Relaxed structures from a DFT study of these cases:
- Si3H8 adsorbed on Si(100)-(2×1), with one H on each dimer atom
- the reaction Si-H* + Si3H8 → Si-SiH3* + SiH3(SiH3) on Si(100)-(2×1), with one H on each dimer atom
- the reaction Si-H* + Si3H8 → Si-SiH2(SiH3)* + SiH4 on Si(100)-(2×1), with one H on each dimer atom
- the reaction Si3H8 → SiH(SiH3)2* + H* (opening one of the surface's Si-Si bonds) on Si(100)-(2×1), with one H on each dimer atom
- the reaction Si-H* + Si3H8 → Si-SiH(SiH3)2* + H2 on Si(100)-(2×1), with one H on each dimer atom

They can include metastable forms and reference structures, such as a clean host or a free molecule. Learned potentials proposed many of the starting structures, and made any amorphous part.

A slab (H26Si57), relaxed in r2SCAN+rVV10 with the first 32 atoms held:
83
Lattice="10.8715 0 0 0 10.8715 0 0 0 32.5" pbc="T T F"
H 0.806 0.806 6.006
H 6.239 0.804 6
H 1.912 1.912 6.006
H 7.35 1.914 6
H 3.524 3.524 6.006
H 8.957 3.522 6
H 4.63 4.63 6.006
H 10.068 4.632 6
H 0.804 6.239 6
H 6.242 6.242 6.006
H 7.348 7.348 6.006
H 1.914 7.35 6
H 3.522 8.957 6
H 8.959 8.959 6.006
H 4.632 10.068 6
H 10.066 10.066 6.006
Si 0 0 6.928
Si 5.436 0 6.928
Si 2.718 2.718 6.928
Si 8.154 2.718 6.928
Si 0 5.436 6.928
Si 5.436 5.436 6.928
Si 2.718 8.154 6.928
Si 8.154 8.154 6.928
Si 4.077 1.359 8.287
Si 9.513 1.359 8.287
Si 1.359 4.077 8.287
Si 6.795 4.077 8.287
Si 4.077 6.795 8.287
Si 9.513 6.795 8.287
Si 1.359 9.513 8.287
Si 6.795 9.513 8.287
Si 8.13 0.024 9.644
Si 5.459 2.695 9.644
Si 10.849 2.741 9.644
Si 8.177 5.412 9.643
Si 2.694 5.459 9.644
Si 0.023 8.131 9.644
Si 5.413 8.177 9.643
Si 2.742 10.848 9.643
Si 1.361 1.36 10.915
Si 4.076 4.077 10.918
Si 6.794 6.793 10.915
Si 9.512 9.513 10.918
Si 6.794 1.36 11.085
Si 9.511 4.076 11.085
Si 1.358 6.796 11.085
Si 4.078 9.514 11.085
Si 0.003 0.001 12.23
Si 2.718 2.718 12.234
Si 5.436 5.436 12.233
Si 8.152 8.152 12.231
Si 5.436 0.003 12.488
Si 8.152 2.718 12.488
Si 10.869 5.436 12.485
Si 2.718 8.156 12.484
Si 9.592 1.279 13.721
Si 4 1.439 13.73
Si 1.433 4.001 13.724
Si 6.716 4.155 13.728
Si 4.153 6.72 13.722
Si 9.432 6.871 13.724
Si 6.873 9.435 13.723
Si 1.283 9.593 13.724
Si 2.21 0.509 14.947
Si 0.505 2.212 14.945
Si 4.922 3.233 14.947
Si 3.22 4.934 14.941
Si 7.643 5.945 14.947
Si 5.94 7.649 14.945
Si 10.363 8.663 14.936
Si 8.659 10.367 14.952
H 2.589 0.128 16.341
H 0.123 2.594 16.338
H 5.289 2.866 16.345
H 2.843 5.314 16.335
H 8.022 5.564 16.34
H 5.557 8.027 16.337
H 10.743 8.287 16.331
Si 8.078 0.058 17.145
H 7.097 1.174 17.153
H 7.468 9.759 17.83
H 9.289 0.474 17.9
